Relaxed structures from a DFT study of HCHO adsorbed on bare Rh(111)

They can include metastable forms and reference structures, such as a clean host or a free molecule. Learned potentials proposed many of the starting structures, and made any amorphous part.

A slab (CH2ORh64), relaxed in r2SCAN+rVV10 with the first 32 atoms held:
68
Lattice="10.7142 0 0 -5.3571 9.2788 0 0 0 23" pbc="T T F"
Rh 0 1.546 5
Rh 2.679 1.546 5
Rh 5.357 1.546 5
Rh 8.036 1.546 5
Rh -1.339 3.866 5
Rh 1.339 3.866 5
Rh 4.018 3.866 5
Rh 6.696 3.866 5
Rh -2.679 6.186 5
Rh 0 6.186 5
Rh 2.679 6.186 5
Rh 5.357 6.186 5
Rh -4.018 8.506 5
Rh -1.339 8.506 5
Rh 1.339 8.506 5
Rh 4.018 8.506 5
Rh 1.339 0.773 7.187
Rh 4.018 0.773 7.187
Rh 6.696 0.773 7.187
Rh 9.375 0.773 7.187
Rh 0 3.093 7.187
Rh 2.679 3.093 7.187
Rh 5.357 3.093 7.187
Rh 8.036 3.093 7.187
Rh -1.339 5.413 7.187
Rh 1.339 5.413 7.187
Rh 4.018 5.413 7.187
Rh 6.696 5.413 7.187
Rh -2.679 7.732 7.187
Rh 0 7.732 7.187
Rh 2.679 7.732 7.187
Rh 5.357 7.732 7.187
Rh 0.003 0.003 9.338
Rh 8.024 0.003 9.339
Rh 4.014 2.315 9.327
Rh 9.371 2.321 9.339
Rh -0.005 4.638 9.333
Rh 2.676 4.641 9.332
Rh 5.353 4.641 9.334
Rh 8.034 4.64 9.333
Rh -4.018 6.965 9.333
Rh -1.343 6.96 9.328
Rh 1.331 6.964 9.334
Rh 4.013 6.965 9.334
Rh -2.674 9.277 9.345
Rh -0.012 9.275 9.341
Rh 1.359 2.306 9.375
Rh 6.67 2.306 9.373
Rh -0.007 1.554 11.494
Rh 8.023 1.554 11.495
Rh -1.345 3.874 11.49
Rh 1.319 3.894 11.489
Rh 4.007 3.93 11.479
Rh 6.702 3.887 11.489
Rh -2.686 6.198 11.485
Rh -0.01 6.195 11.485
Rh 2.669 6.203 11.485
Rh 5.355 6.201 11.487
Rh -4.049 8.505 11.489
Rh 1.353 8.504 11.49
Rh 4.009 8.52 11.491
Rh 2.678 1.594 11.561
Rh 5.338 1.59 11.558
Rh -1.344 8.482 11.58
O 4.01 1.358 13.195
C 3.998 0.004 13.479
H -2.277 8.98 13.993
H -0.445 8.966 13.993

A slab (CH2ORh64), relaxed in r2SCAN+rVV10 with the first 32 atoms held:
68
Lattice="10.7142 0 0 -5.3571 9.2788 0 0 0 23" pbc="T T F"
Rh 0 1.546 5
Rh 2.679 1.546 5
Rh 5.357 1.546 5
Rh 8.036 1.546 5
Rh -1.339 3.866 5
Rh 1.339 3.866 5
Rh 4.018 3.866 5
Rh 6.696 3.866 5
Rh -2.679 6.186 5
Rh 0 6.186 5
Rh 2.679 6.186 5
Rh 5.357 6.186 5
Rh -4.018 8.506 5
Rh -1.339 8.506 5
Rh 1.339 8.506 5
Rh 4.018 8.506 5
Rh 1.339 0.773 7.187
Rh 4.018 0.773 7.187
Rh 6.696 0.773 7.187
Rh 9.375 0.773 7.187
Rh 0 3.093 7.187
Rh 2.679 3.093 7.187
Rh 5.357 3.093 7.187
Rh 8.036 3.093 7.187
Rh -1.339 5.413 7.187
Rh 1.339 5.413 7.187
Rh 4.018 5.413 7.187
Rh 6.696 5.413 7.187
Rh -2.679 7.732 7.187
Rh 0 7.732 7.187
Rh 2.679 7.732 7.187
Rh 5.357 7.732 7.187
Rh -0.001 0.013 9.332
Rh 2.679 0.005 9.341
Rh 5.356 0.003 9.335
Rh 8.033 0.008 9.336
Rh -1.336 2.33 9.34
Rh 4.015 2.326 9.335
Rh 6.698 2.325 9.335
Rh -2.672 4.642 9.338
Rh -0.008 4.64 9.328
Rh 2.669 4.641 9.34
Rh 5.358 4.643 9.341
Rh -4.009 6.959 9.332
Rh 1.333 6.957 9.344
Rh 4.011 6.961 9.332
Rh 1.336 2.345 9.363
Rh -1.323 6.948 9.364
Rh -0.004 1.526 11.483
Rh 5.346 1.55 11.49
Rh 8.023 1.544 11.492
Rh 2.673 1.556 11.491
Rh 4.024 3.871 11.491
Rh 6.676 3.869 11.491
Rh -2.71 6.206 11.485
Rh 2.713 6.212 11.473
Rh 5.351 6.199 11.487
Rh -4.023 8.512 11.489
Rh -1.339 8.511 11.491
Rh 1.337 8.523 11.492
Rh 4.017 8.513 11.486
Rh -1.396 3.844 11.586
Rh 1.323 3.876 11.558
Rh -0.007 6.18 11.554
O 0.51 4.952 13.193
C -0.664 4.275 13.473
H -0.477 3.325 13.986
H -1.39 4.914 13.986

A slab (CH2ORh64), relaxed in r2SCAN+rVV10 with the first 32 atoms held:
68
Lattice="10.7142 0 0 -5.3571 9.2788 0 0 0 23" pbc="T T F"
Rh 0 1.546 5
Rh 2.679 1.546 5
Rh 5.357 1.546 5
Rh 8.036 1.546 5
Rh -1.339 3.866 5
Rh 1.339 3.866 5
Rh 4.018 3.866 5
Rh 6.696 3.866 5
Rh -2.679 6.186 5
Rh 0 6.186 5
Rh 2.679 6.186 5
Rh 5.357 6.186 5
Rh -4.018 8.506 5
Rh -1.339 8.506 5
Rh 1.339 8.506 5
Rh 4.018 8.506 5
Rh 1.339 0.773 7.187
Rh 4.018 0.773 7.187
Rh 6.696 0.773 7.187
Rh 9.375 0.773 7.187
Rh 0 3.093 7.187
Rh 2.679 3.093 7.187
Rh 5.357 3.093 7.187
Rh 8.036 3.093 7.187
Rh -1.339 5.413 7.187
Rh 1.339 5.413 7.187
Rh 4.018 5.413 7.187
Rh 6.696 5.413 7.187
Rh -2.679 7.732 7.187
Rh 0 7.732 7.187
Rh 2.679 7.732 7.187
Rh 5.357 7.732 7.187
Rh 8.03 0.001 9.332
Rh 10.711 0.002 9.334
Rh 1.333 2.321 9.335
Rh 4.016 2.316 9.335
Rh 6.69 2.314 9.337
Rh 9.37 2.323 9.337
Rh -2.677 4.646 9.335
Rh 2.67 4.644 9.334
Rh 5.353 4.639 9.331
Rh -4.016 6.959 9.334
Rh -1.341 6.967 9.34
Rh 1.334 6.976 9.343
Rh 4.01 6.961 9.333
Rh -0.007 9.273 9.346
Rh -0.006 4.663 9.368
Rh -2.667 9.27 9.362
Rh -0.016 1.544 11.488
Rh 8.016 1.529 11.488
Rh 2.659 1.56 11.486
Rh 5.355 1.57 11.488
Rh -1.353 3.855 11.49
Rh 1.337 3.851 11.49
Rh 4.017 3.863 11.486
Rh 6.696 3.865 11.486
Rh -2.706 6.173 11.483
Rh 2.721 6.16 11.488
Rh 5.356 6.183 11.484
Rh -4.046 8.508 11.485
Rh 4.005 8.501 11.486
Rh 0.026 6.164 11.576
Rh -1.387 8.532 11.561
Rh 1.339 8.466 11.588
H 0.09 6.402 13.27
C 0.312 7.655 13.252
O -0.775 8.346 13.486
H 1.088 7.696 14.034

A slab (CH2ORh64), relaxed in rev-vdW-DF2 with the first 32 atoms held:
68
Lattice="10.7806 0 0 -5.3903 9.3363 0 0 0 23.1426" pbc="T T F"
Rh 0 1.556 5.031
Rh 2.696 1.556 5.031
Rh 5.39 1.556 5.031
Rh 8.086 1.556 5.031
Rh -1.347 3.89 5.031
Rh 1.347 3.89 5.031
Rh 4.043 3.89 5.031
Rh 6.737 3.89 5.031
Rh -2.696 6.224 5.031
Rh 0 6.224 5.031
Rh 2.696 6.224 5.031
Rh 5.39 6.224 5.031
Rh -4.043 8.559 5.031
Rh -1.347 8.559 5.031
Rh 1.347 8.559 5.031
Rh 4.043 8.559 5.031
Rh 1.347 0.778 7.232
Rh 4.043 0.778 7.232
Rh 6.737 0.778 7.232
Rh 9.433 0.778 7.232
Rh 0 3.112 7.232
Rh 2.696 3.112 7.232
Rh 5.39 3.112 7.232
Rh 8.086 3.112 7.232
Rh -1.347 5.447 7.232
Rh 1.347 5.447 7.232
Rh 4.043 5.447 7.232
Rh 6.738 5.447 7.232
Rh -2.696 7.78 7.232
Rh 0 7.78 7.232
Rh 2.696 7.78 7.232
Rh 5.39 7.78 7.232
Rh 0.001 0.004 9.398
Rh 8.073 0.004 9.398
Rh 1.366 2.322 9.433
Rh 4.038 2.332 9.389
Rh 6.71 2.322 9.432
Rh 9.428 2.336 9.4
Rh -0.006 4.668 9.393
Rh 2.691 4.671 9.392
Rh 5.385 4.671 9.394
Rh 8.082 4.67 9.394
Rh -4.044 7.008 9.393
Rh -1.352 7.003 9.388
Rh 1.338 7.008 9.394
Rh 4.037 7.009 9.395
Rh -2.692 9.335 9.407
Rh -0.013 9.334 9.403
Rh 4.032 3.953 11.55
Rh -0.008 1.564 11.566
Rh 2.693 1.601 11.629
Rh 5.37 1.598 11.627
Rh 8.073 1.564 11.566
Rh -1.354 3.898 11.562
Rh 1.328 3.917 11.561
Rh 6.742 3.911 11.56
Rh -2.703 6.236 11.556
Rh -0.01 6.233 11.558
Rh 2.685 6.241 11.558
Rh 5.388 6.239 11.56
Rh -1.353 8.535 11.644
Rh -4.073 8.558 11.559
Rh 1.36 8.557 11.561
Rh 4.034 8.572 11.563
O 4.033 1.358 13.28
C -1.367 9.335 13.561
H -2.294 9.023 14.069
H -0.448 9.013 14.078

A slab (CH2ORh64), relaxed in vdW-DF2 with the first 32 atoms held:
68
Lattice="11.1738 0 0 -5.5869 9.6768 0 0 0 23.9867" pbc="T T F"
Rh 0 1.612 5.214
Rh 2.794 1.612 5.214
Rh 5.587 1.612 5.214
Rh 8.381 1.612 5.214
Rh -1.396 4.032 5.214
Rh 1.396 4.032 5.214
Rh 4.19 4.032 5.214
Rh 6.983 4.032 5.214
Rh -2.794 6.451 5.214
Rh 0 6.451 5.214
Rh 2.794 6.451 5.214
Rh 5.587 6.451 5.214
Rh -4.19 8.871 5.214
Rh -1.396 8.871 5.214
Rh 1.396 8.871 5.214
Rh 4.19 8.871 5.214
Rh 1.396 0.806 7.495
Rh 4.19 0.806 7.495
Rh 6.983 0.806 7.495
Rh 9.777 0.806 7.495
Rh 0 3.226 7.495
Rh 2.794 3.226 7.495
Rh 5.587 3.226 7.495
Rh 8.381 3.226 7.495
Rh -1.396 5.645 7.495
Rh 1.396 5.645 7.495
Rh 4.19 5.645 7.495
Rh 6.983 5.645 7.495
Rh -2.794 8.064 7.495
Rh 0 8.064 7.495
Rh 2.794 8.064 7.495
Rh 5.587 8.064 7.495
Rh 0.003 0.006 9.734
Rh 8.367 0.006 9.736
Rh 4.186 2.416 9.726
Rh 9.773 2.421 9.738
Rh -0.006 4.837 9.73
Rh 2.79 4.841 9.729
Rh 5.583 4.841 9.732
Rh 8.379 4.838 9.73
Rh -4.19 7.264 9.73
Rh -1.401 7.259 9.725
Rh 1.386 7.263 9.731
Rh 4.185 7.266 9.731
Rh -2.786 9.673 9.748
Rh -0.017 9.673 9.744
Rh 1.424 2.403 9.784
Rh 6.95 2.404 9.782
Rh -0.007 1.62 11.987
Rh 8.368 1.622 11.988
Rh -1.402 4.041 11.979
Rh 1.374 4.068 11.982
Rh 4.179 4.11 11.966
Rh 6.994 4.06 11.982
Rh -2.8 6.468 11.975
Rh -0.012 6.464 11.978
Rh 2.784 6.471 11.976
Rh 5.585 6.47 11.979
Rh -4.228 8.868 11.975
Rh 1.415 8.866 11.977
Rh 4.182 8.889 11.981
Rh 2.78 1.673 12.059
Rh 5.578 1.669 12.053
Rh -1.4 8.828 12.106
O 4.177 1.37 13.746
C 4.17 0.016 14.061
H -2.338 9.379 14.555
H -0.504 9.374 14.567

A slab (CH2ORh64), relaxed in RPBE with the first 32 atoms held:
68
Lattice="10.8985 0 0 -5.4492 9.4384 0 0 0 23.3956" pbc="T T F"
Rh 0 1.573 5.086
Rh 2.725 1.573 5.086
Rh 5.449 1.573 5.086
Rh 8.174 1.573 5.086
Rh -1.362 3.933 5.086
Rh 1.362 3.933 5.086
Rh 4.087 3.933 5.086
Rh 6.811 3.933 5.086
Rh -2.725 6.292 5.086
Rh 0 6.292 5.086
Rh 2.725 6.292 5.086
Rh 5.449 6.292 5.086
Rh -4.087 8.652 5.086
Rh -1.362 8.652 5.086
Rh 1.362 8.652 5.086
Rh 4.087 8.652 5.086
Rh 1.362 0.786 7.311
Rh 4.087 0.786 7.311
Rh 6.811 0.786 7.311
Rh 9.536 0.786 7.311
Rh 0 3.146 7.311
Rh 2.725 3.146 7.311
Rh 5.449 3.146 7.311
Rh 8.174 3.146 7.311
Rh -1.362 5.506 7.311
Rh 1.362 5.506 7.311
Rh 4.087 5.506 7.311
Rh 6.811 5.506 7.311
Rh -2.725 7.865 7.311
Rh 0 7.865 7.311
Rh 2.725 7.865 7.311
Rh 5.449 7.865 7.311
Rh 0.001 0.005 9.497
Rh 8.161 0.005 9.498
Rh 1.383 2.346 9.537
Rh 6.781 2.346 9.536
Rh 4.082 2.357 9.489
Rh 9.53 2.362 9.499
Rh -0.006 4.72 9.493
Rh 2.72 4.722 9.491
Rh 5.444 4.722 9.493
Rh 8.17 4.721 9.493
Rh -4.088 7.086 9.492
Rh -1.367 7.082 9.489
Rh 1.352 7.085 9.492
Rh 4.081 7.086 9.493
Rh -2.721 9.437 9.507
Rh -0.014 9.436 9.504
Rh -0.009 1.582 11.688
Rh 8.162 1.582 11.688
Rh -1.369 3.942 11.683
Rh 1.341 3.962 11.683
Rh 4.075 4 11.669
Rh 6.817 3.956 11.682
Rh -2.733 6.306 11.678
Rh -0.011 6.303 11.679
Rh 2.714 6.31 11.679
Rh 5.446 6.308 11.681
Rh 1.378 8.65 11.681
Rh -4.121 8.651 11.679
Rh 4.077 8.667 11.684
Rh 2.725 1.619 11.756
Rh 5.426 1.617 11.753
Rh -1.369 8.63 11.791
O 4.076 1.368 13.445
C 4.069 0.004 13.719
H -2.302 9.122 14.228
H -0.463 9.114 14.234
